Relaxed structures: I-42d AgAlS2(101) on F-43m InP(110)

3 cells of AgAlS2(101) on 4 of InP(110), with [13-1] along [1-1-1]; the film is strained by +0.1% and −2.8% in the plane and +1.7% along its normal. The learned potential PET-MAD placed the film on the substrate, for up to three pairs of terminations. DFT then relaxed up to 6 Å on each side of the interface, with the rest of the substrate held and the rest of the film rigid, and the same atoms of each slab alone.

The interface (24 Ag, 24 Al, 44 In, 44 P and 48 S atoms), relaxed in r2SCAN+rVV10:
184
Lattice="8.3241 5.886 0 -8.3241 5.886 0 0 0 56" pbc="T T F"
P -2.083 4.235 7.083
P 2.079 4.235 7.083
P -2.083 10.121 7.083
P 2.079 10.121 7.083
In -4.165 5.468 7.744
In -0.003 5.468 7.744
In 4.159 5.468 7.744
In -0.003 11.354 7.744
In -2.079 2.93 9.304
In 2.084 2.93 9.304
In -2.079 8.816 9.304
In 2.084 8.816 9.304
P 0.002 1.466 9.403
P -4.16 7.352 9.403
P 0.002 7.352 9.403
P 4.164 7.352 9.403
P -2.08 4.383 11.437
P 2.082 4.383 11.437
P -2.08 10.269 11.437
P 2.082 10.269 11.437
In -4.16 5.865 11.497
In 0.002 5.865 11.497
In 4.164 5.865 11.497
In 0.002 11.752 11.497
P 0 1.472 13.543
In -2.081 2.943 13.543
In 2.081 2.943 13.543
P -4.162 7.357 13.543
P 0 7.358 13.543
P 4.162 7.357 13.543
In -2.081 8.829 13.543
In 2.081 8.829 13.543
In 0 0 15.624
P -6.243 4.414 15.624
P -2.081 4.415 15.624
P 2.081 4.415 15.624
P 6.243 4.414 15.624
In -4.162 5.886 15.624
In 0 5.886 15.624
In 4.162 5.886 15.624
P 0 1.472 17.706
In -2.081 2.943 17.706
In 2.081 2.943 17.706
P -4.162 7.357 17.706
P 0 7.358 17.706
P 4.162 7.357 17.706
In -2.081 8.829 17.706
In 2.081 8.829 17.706
In 0 0 19.787
P -6.243 4.414 19.787
P -2.081 4.415 19.787
P 2.081 4.415 19.787
P 6.243 4.414 19.787
In -4.162 5.886 19.787
In 0 5.886 19.787
In 4.162 5.886 19.787
P 0 1.472 21.868
In -2.081 2.943 21.868
In 2.081 2.943 21.868
P -4.162 7.357 21.868
P 0 7.358 21.868
P 4.162 7.357 21.868
In -2.081 8.829 21.868
In 2.081 8.829 21.868
P 2.094 4.412 23.95
P 6.216 4.428 23.921
In -4.157 5.828 23.901
In 0.009 5.875 23.949
In 8.304 5.876 23.928
P 2.063 10.297 23.949
P -2.067 4.383 23.98
In 4.15 5.932 23.97
In -2.115 8.741 25.919
P -0.03 1.477 26.001
In 2.114 2.853 25.972
P -4.161 7.27 25.973
P 0.033 7.391 26.009
P 4.128 7.471 26.07
In 2.025 8.943 26.116
In -2.044 3.014 26.161
In 4.035 5.559 27.69
In 8.09 5.743 27.918
In 0.136 5.838 28.004
P -2.211 10.125 27.995
In -4.176 5.807 28.052
P 2.026 4.108 28.158
P -6.331 4.5 28.232
P -1.986 4.46 28.254
Ag 0.073 3.196 29.683
Ag -2.616 8.821 29.922
Ag 2.665 8.783 29.915
S -0.937 0.949 30.178
S 1.365 6.663 30.162
Ag 3.197 4.733 30.446
S -3.816 6.746 30.373
Ag 0.697 10.75 30.635
Ag -2.159 4.678 30.74
S -3.785 2.853 31.619
S 1.797 2.946 31.749
S -0.844 8.923 31.771
Al 6.037 7.061 31.951
Al -5.133 7.12 32.131
Al 0.395 7.088 32.125
S 4.778 5.235 32.442
S -6.268 5.267 32.735
S -0.803 5.274 32.747
Al -2.354 9.406 33.347
Al 0.384 3.463 33.395
Al 3.212 9.316 33.363
S -1.046 1.756 33.748
S 1.828 7.594 33.793
S -3.746 7.71 33.8
Ag 3.352 5.668 34.532
Ag -7.886 5.77 34.621
Ag -2.371 5.784 34.665
S -4.007 3.94 35.255
S 1.542 3.94 35.255
S -1.232 9.826 35.255
Ag -2.37 2.1 35.868
Ag -5.145 7.986 35.868
Ag 0.405 7.986 35.868
S -6.551 6.072 36.757
S -1.002 6.072 36.757
S 4.547 6.072 36.757
Al -5.16 4.357 37.146
Al 0.389 4.357 37.146
Al 5.939 4.357 37.146
S -0.781 2.549 37.792
S -3.556 8.435 37.792
S 1.994 8.435 37.792
Al 0.391 0.743 38.44
Al -2.384 6.629 38.44
Al 3.166 6.629 38.44
S -3.779 4.916 38.828
S 1.77 4.916 38.828
S -1.004 10.802 38.828
Ag -2.367 3.006 39.718
Ag 3.182 3.006 39.718
Ag 0.408 8.892 39.718
S 1.542 1.165 40.33
S -1.233 7.051 40.33
S 4.317 7.051 40.33
Ag -5.145 5.211 40.943
Ag 0.405 5.211 40.943
Ag 5.954 5.211 40.943
S -1.002 3.297 41.832
S 4.547 3.297 41.832
S 1.773 9.183 41.832
Al 0.389 1.582 42.221
Al -2.385 7.468 42.221
Al 3.164 7.468 42.221
S -3.556 5.661 42.867
S 1.994 5.661 42.867
S 7.543 5.661 42.867
Al -2.384 3.854 43.515
Al 3.166 3.854 43.515
Al 0.391 9.74 43.515
S 1.77 2.142 43.903
S -1.005 8.028 43.903
S 4.545 8.028 43.903
Ag -5.18 6.093 44.815
Ag 0.369 6.093 44.815
Ag 5.919 6.093 44.815
S -1.253 4.247 45.417
S 4.296 4.247 45.417
S 1.522 10.133 45.417
Ag 0.582 2.578 46.078
Ag -2.193 8.464 46.078
Ag 3.356 8.464 46.078
S -3.664 6.503 46.8
S 1.885 6.503 46.8
S 7.434 6.503 46.8
Al -2.37 4.685 47.358
Al 3.18 4.685 47.358
Al 0.405 10.571 47.358
Al -5.525 6.896 47.913
Al 0.025 6.896 47.913
Al 5.574 6.896 47.913
S -3.621 3.005 48.157
S 1.929 3.005 48.157
S -0.846 8.891 48.157
S -6.49 5.266 48.936
S -0.941 5.266 48.936
S 4.609 5.266 48.936

The strained slab of I-42d AgAlS2(101) alone (24 Ag, 24 Al and 48 S atoms), relaxed in r2SCAN+rVV10:
96
Lattice="8.3241 5.886 0 -8.3241 5.886 0 0 0 33.6" pbc="T T F"
S -4.394 6.619 7.295
S 1.155 6.619 7.295
S 6.705 6.619 7.295
Ag 0.186 2.172 7.733
Ag -2.589 8.058 7.733
Ag 2.96 8.059 7.732
Ag -2.64 5.312 8.48
Ag 2.909 5.312 8.48
Ag 0.135 11.198 8.48
S -3.669 3.065 9.115
S 1.88 3.065 9.115
S -0.894 8.951 9.115
Al -5.108 7.109 9.335
Al 0.441 7.109 9.335
Al 5.99 7.109 9.335
S -6.313 5.342 10.101
S -0.764 5.342 10.1
S 4.786 5.342 10.1
Al 0.384 3.513 10.752
Al -2.39 9.399 10.752
Al 3.159 9.399 10.752
S -1.018 1.803 11.106
S -3.793 7.689 11.106
S 1.757 7.689 11.106
Ag -7.916 5.799 12.023
Ag -2.367 5.799 12.023
Ag 3.182 5.799 12.023
S -4.005 3.941 12.631
S 1.544 3.941 12.631
S -1.231 9.827 12.631
Ag -2.368 2.1 13.244
Ag -5.143 7.987 13.244
Ag 0.406 7.987 13.244
S -6.55 6.072 14.133
S -1 6.072 14.133
S 4.549 6.072 14.133
Al -5.158 4.357 14.522
Al 0.391 4.357 14.522
Al 5.941 4.357 14.522
S -0.779 2.55 15.168
S -3.554 8.436 15.168
S 1.995 8.436 15.168
Al 0.393 0.743 15.816
Al -2.382 6.629 15.816
Al 3.167 6.629 15.816
S -3.777 4.917 16.204
S 1.772 4.917 16.204
S -1.003 10.803 16.204
Ag -2.365 3.006 17.094
Ag 3.184 3.006 17.094
Ag 0.409 8.892 17.094
S 1.544 1.166 17.706
S -1.231 7.052 17.706
S 4.318 7.052 17.706
Ag -5.143 5.212 18.319
Ag 0.406 5.212 18.319
Ag 5.956 5.212 18.319
S -1 3.298 19.208
S 4.549 3.298 19.208
S 1.774 9.184 19.208
Al 0.391 1.582 19.597
Al -2.384 7.469 19.597
Al 3.166 7.468 19.597
S -3.554 5.661 20.243
S 1.995 5.661 20.243
S 7.545 5.661 20.243
Al -2.382 3.854 20.891
Al 3.167 3.855 20.891
Al 0.393 9.741 20.891
S 1.772 2.142 21.279
S -1.003 8.028 21.279
S 4.547 8.028 21.279
Ag -5.178 6.094 22.192
Ag 0.371 6.094 22.192
Ag 5.92 6.094 22.192
S -1.251 4.248 22.793
S 4.298 4.248 22.793
S 1.523 10.134 22.793
Ag 0.583 2.579 23.454
Ag -2.191 8.465 23.454
Ag 3.358 8.465 23.454
S -3.663 6.503 24.176
S 1.887 6.503 24.176
S 7.436 6.504 24.176
Al -2.368 4.686 24.734
Al 3.181 4.686 24.734
Al 0.407 10.572 24.734
Al -5.523 6.897 25.29
Al 0.026 6.897 25.29
Al 5.576 6.897 25.29
S -3.619 3.005 25.534
S 1.93 3.005 25.534
S -0.844 8.891 25.534
S -6.488 5.266 26.313
S -0.939 5.266 26.313
S 4.61 5.266 26.313

The interface (24 Ag, 24 Al, 44 In, 44 P and 48 S atoms), relaxed in r2SCAN+rVV10:
184
Lattice="8.3241 5.886 0 -8.3241 5.886 0 0 0 56" pbc="T T F"
P -2.083 4.235 7.111
P 2.079 4.235 7.111
P -2.083 10.121 7.111
P 2.079 10.121 7.111
In -4.165 5.468 7.772
In -0.003 5.468 7.772
In 4.159 5.468 7.772
In -0.003 11.354 7.772
In -2.079 2.93 9.331
In 2.084 2.93 9.331
In -2.079 8.816 9.331
In 2.084 8.816 9.331
P 0.002 1.466 9.431
P -4.16 7.352 9.431
P 0.002 7.352 9.431
P 4.164 7.352 9.431
P -2.08 4.383 11.465
P 2.082 4.383 11.465
In -4.16 5.865 11.525
In 0.002 5.865 11.525
In 4.164 5.865 11.525
P -2.08 10.269 11.465
P 2.082 10.269 11.465
In 0.002 11.752 11.525
P 0 1.472 13.571
In -2.081 2.943 13.571
In 2.081 2.943 13.571
P -4.162 7.357 13.571
P 0 7.358 13.571
P 4.162 7.357 13.571
In -2.081 8.829 13.571
In 2.081 8.829 13.571
In 0 0 15.652
P -6.243 4.414 15.652
P -2.081 4.415 15.652
P 2.081 4.415 15.652
P 6.243 4.414 15.652
In -4.162 5.886 15.652
In 0 5.886 15.652
In 4.162 5.886 15.652
P 0 1.472 17.733
In -2.081 2.943 17.733
In 2.081 2.943 17.733
P -4.162 7.357 17.733
P 0 7.358 17.733
P 4.162 7.357 17.733
In -2.081 8.829 17.733
In 2.081 8.829 17.733
In 0 0 19.814
P -6.243 4.414 19.814
P -2.081 4.415 19.814
P 2.081 4.415 19.814
P 6.243 4.414 19.814
In -4.162 5.886 19.814
In 0 5.886 19.814
In 4.162 5.886 19.814
P 0 1.472 21.895
In -2.081 2.943 21.895
In 2.081 2.943 21.895
P -4.162 7.357 21.895
P 0 7.358 21.895
P 4.162 7.357 21.895
In -2.081 8.829 21.895
In 2.081 8.829 21.895
P 6.255 4.472 23.921
In -4.158 5.853 23.929
P -2.088 4.379 23.986
P 2.06 4.416 23.994
In -8.287 5.882 23.959
In -0.015 5.883 23.975
In 4.136 5.901 24.025
P 2.096 10.262 23.998
P -4.149 7.523 25.848
In -2.006 8.853 25.943
P -0.06 1.448 26.035
In -2.149 2.947 26.122
In 1.994 2.914 26.063
P 0.048 7.385 26.059
In 2.15 8.845 26.141
P 4.135 7.253 26.224
In -3.942 6 27.787
In -0.138 5.67 27.912
P -6.038 4.611 28.075
In -8.265 5.851 28.106
P -2.009 10.244 28.053
P -2.208 4.297 28.223
P 1.914 4.196 28.282
In 4.036 5.642 28.265
S 1.898 7.492 29.777
S -0.609 1.728 29.86
S -3.844 7.612 29.858
Al -2.412 9.337 30.167
Al 2.792 9.506 30.184
Al 0.777 3.509 30.298
S 4.804 5.405 30.838
S -0.551 5.271 30.878
S -6.415 5.347 31.293
Al 6.052 7.23 31.371
S -3.689 3.093 31.506
Al 0.569 7.083 31.515
Al -5.08 7.067 31.67
S -0.897 8.825 31.729
S 2.025 3.034 32.073
Ag -2.337 4.848 32.726
Ag 3.265 5.114 32.854
Ag 0.15 10.707 33.1
S -1.239 1.006 33.358
S -3.786 6.814 33.483
S 1.682 6.973 33.461
Ag 3.568 8.816 33.806
Ag -2.146 8.76 33.93
Ag 0.457 2.769 34.028
S -6.41 4.649 34.926
S -0.919 4.715 34.878
S 4.669 4.682 34.908
Al -5.061 6.418 35.295
Al 0.488 6.418 35.295
Al 6.037 6.418 35.295
S 2.092 2.339 35.941
S -0.683 8.225 35.941
S 4.867 8.225 35.941
Al -2.285 4.146 36.589
Al 3.264 4.146 36.589
Al 0.49 10.032 36.589
S -3.681 5.858 36.977
S 1.869 5.858 36.977
S 7.418 5.858 36.977
Ag 0.506 1.883 37.866
Ag -2.268 7.769 37.866
Ag 3.281 7.769 37.866
S -1.134 3.723 38.478
S 4.415 3.723 38.478
S 1.641 9.609 38.478
Ag -5.046 5.563 39.092
Ag 0.503 5.563 39.092
Ag 6.053 5.563 39.092
S 1.871 1.591 39.981
S -0.904 7.478 39.981
S 4.646 7.478 39.981
Al -2.287 3.307 40.37
Al 3.263 3.307 40.37
Al 0.488 9.193 40.37
S -3.457 5.114 41.016
S 2.092 5.114 41.016
S -0.683 11 41.016
Al 0.49 1.035 41.664
Al -2.285 6.921 41.664
Al 3.264 6.921 41.664
S -0.906 2.747 42.052
S -3.681 8.633 42.052
S 1.869 8.633 42.052
Ag -5.043 4.658 42.941
Ag 0.506 4.658 42.941
Ag 6.056 4.658 42.941
S -6.683 6.498 43.553
S -1.134 6.498 43.553
S 4.415 6.498 43.553
Ag -2.265 2.466 44.16
Ag 3.284 2.466 44.16
Ag 0.509 8.352 44.16
S -3.691 4.353 45.07
S 1.858 4.353 45.07
S -0.917 10.239 45.07
Al -7.844 6.071 45.431
Al -2.295 6.071 45.431
Al 3.255 6.071 45.431
S -0.667 2.015 46.087
S -3.442 7.901 46.087
S 2.108 7.901 46.087
Al -5.003 3.78 46.852
Al 0.546 3.78 46.852
Al -2.229 9.666 46.852
S -6.336 5.628 47.059
S -0.786 5.628 47.059
S 4.763 5.628 47.059
Ag -2.575 2.009 47.683
Ag -5.349 7.895 47.683
Ag 0.2 7.895 47.683
Ag -2.526 4.772 48.406
Ag 3.024 4.773 48.406
Ag 0.249 10.659 48.406
S -4.295 3.313 48.9
S 1.255 3.313 48.9
S -1.52 9.199 48.9

The strained slab of I-42d AgAlS2(101) alone (24 Ag, 24 Al and 48 S atoms), relaxed in r2SCAN+rVV10:
96
Lattice="8.3241 5.886 0 -8.3241 5.886 0 0 0 33.6" pbc="T T F"
S -0.829 1.937 7.279
S -3.604 7.823 7.279
S 1.944 7.823 7.279
S -6.281 5.566 8.061
S -0.732 5.566 8.061
S 4.818 5.566 8.061
Al 0.153 3.572 8.274
Al -2.622 9.458 8.274
Al 2.927 9.458 8.274
Al -5.034 7.248 8.862
Al 0.515 7.248 8.862
Al 6.066 7.248 8.862
S -3.553 3.183 9.408
S 1.997 3.183 9.408
S -0.778 9.069 9.408
Ag -2.077 5.16 10.145
Ag 3.473 5.16 10.145
Ag 0.698 11.046 10.146
S -1.157 0.92 10.804
S -3.932 6.806 10.804
S 1.618 6.806 10.804
Ag 0.498 2.75 11.392
Ag -2.277 8.636 11.392
Ag 3.273 8.636 11.392
S -6.437 4.688 12.325
S -0.888 4.688 12.325
S 4.662 4.688 12.325
Al -5.058 6.415 12.708
Al 0.492 6.415 12.708
Al 6.041 6.415 12.708
S 2.096 2.336 13.354
S -0.679 8.222 13.354
S 4.871 8.222 13.354
Al -2.281 4.143 14.002
Al 3.268 4.143 14.002
Al 0.493 10.029 14.002
S -3.677 5.855 14.389
S 1.873 5.855 14.389
S 7.422 5.855 14.389
Ag 0.51 1.88 15.279
Ag -2.265 7.766 15.279
Ag 3.285 7.766 15.279
S -1.13 3.72 15.891
S 4.419 3.72 15.891
S 1.645 9.606 15.891
Ag -5.042 5.56 16.504
Ag 0.507 5.56 16.504
Ag 6.056 5.56 16.504
S 1.875 1.588 17.394
S -0.9 7.474 17.394
S 4.65 7.474 17.394
Al -2.283 3.303 17.783
Al 3.267 3.303 17.783
Al 0.492 9.189 17.783
S -3.453 5.111 18.428
S 2.096 5.111 18.428
S -0.679 10.997 18.428
Al 0.493 1.031 19.076
Al -2.281 6.917 19.076
Al 3.268 6.917 19.076
S -0.902 2.744 19.464
S -3.677 8.63 19.464
S 1.873 8.63 19.464
Ag -5.039 4.654 20.354
Ag 0.51 4.654 20.354
Ag 6.059 4.654 20.354
S -6.68 6.495 20.966
S -1.13 6.495 20.966
S 4.419 6.495 20.966
Ag -2.262 2.463 21.573
Ag 3.288 2.463 21.573
Ag 0.513 8.349 21.573
S -3.688 4.35 22.482
S 1.862 4.35 22.482
S -0.913 10.236 22.482
Al -7.84 6.068 22.844
Al -2.291 6.068 22.844
Al 3.258 6.068 22.844
S -0.663 2.012 23.5
S -3.438 7.898 23.5
S 2.111 7.898 23.5
Al -4.999 3.777 24.265
Al 0.55 3.777 24.265
Al -2.225 9.663 24.265
S -6.332 5.625 24.472
S -0.783 5.625 24.472
S 4.767 5.625 24.472
Ag -2.571 2.006 25.096
Ag -5.345 7.892 25.096
Ag 0.204 7.892 25.096
Ag -2.522 4.769 25.819
Ag 3.027 4.769 25.819
Ag 0.253 10.655 25.819
S -4.291 3.31 26.313
S 1.259 3.31 26.313
S -1.516 9.196 26.313
